Relaxed structures from a DFT study of the gas-phase reaction Mo(cyclo[CH2CHCHCHCHCHCH])(CO)2 + SiF(OH)(OSiH3)2 → MoH(cyclo[CH2CHCHCHCHCHCH])(OSiF(OSiH3)2)(CO)2; second reactant: a molecular model of a silanol beside a fluoride, surface modeled: silica

They can include metastable forms and fragments. Learned potentials proposed many of the starting structures.

A free molecule (9 C, 1 F, 15 H, 1 Mo, 5 O and 3 Si atoms, singlet), relaxed in ωB97X-D3(BJ):
34
pbc="F F F"
Mo -0.802 -0.223 0.782
C -1.987 0.826 -0.955
H -1.95 0.55 -2.011
C -0.925 1.711 -0.548
H -0.252 2.002 -1.357
C -0.543 2.125 0.737
H 0.428 2.626 0.8
C -1.178 1.704 1.923
H -0.657 1.938 2.854
C -2.681 1.496 1.998
H -2.967 1.357 3.048
H -3.242 2.362 1.606
C -2.988 0.22 1.235
H -3.636 -0.511 1.725
C -2.934 0.151 -0.172
H -3.507 -0.626 -0.687
C -1.195 -2.217 0.942
O -1.412 -3.327 1.052
C 0.944 -0.468 1.786
O 1.91 -0.624 2.369
H -1.107 -0.607 2.41
O 0.368 -0.97 -0.782
Si 1.244 -0.347 -1.937
F 0.339 0.232 -3.13
O 2.223 -1.477 -2.582
Si 2.333 -3.076 -2.214
H 1.031 -3.761 -2.419
H 2.767 -3.263 -0.806
H 3.347 -3.671 -3.12
O 2.143 0.94 -1.482
Si 3.43 1.169 -0.498
H 3.981 -0.131 -0.037
H 2.994 1.954 0.689
H 4.477 1.934 -1.218

The reactants' complex (9 C, 1 F, 15 H, 1 Mo, 5 O and 3 Si atoms, singlet), relaxed in ωB97X-D3(BJ):
34
pbc="F F F"
Mo -0.386 0.619 0.107
C 0.156 2.054 -1.581
H 1.127 2.152 -2.073
C -0.699 1.065 -2.14
H -0.31 0.531 -3.008
C -1.974 0.628 -1.644
H -2.321 -0.309 -2.095
C -2.693 1.094 -0.557
H -3.579 0.52 -0.275
C -2.533 2.48 0.036
H -3.202 2.569 0.903
H -2.835 3.259 -0.688
C -1.1 2.681 0.506
H -0.973 3.198 1.461
C -0.002 2.793 -0.378
H 0.89 3.32 -0.031
C -0.721 0.495 2.065
O -0.911 0.524 3.2
C 1.469 0.429 0.628
O 2.581 0.311 0.947
O -0.766 -1.624 -0.145
H -1.675 -1.906 0.001
Si 0.458 -2.638 0.326
F -0.148 -4.093 0.104
O 0.819 -2.488 1.87
Si 2.003 -2.205 2.988
H 1.858 -3.241 4.039
H 3.332 -2.324 2.345
H 1.809 -0.863 3.576
O 1.705 -2.409 -0.649
Si 2.072 -1.78 -2.129
H 2.582 -0.399 -1.995
H 0.858 -1.792 -2.983
H 3.11 -2.65 -2.731
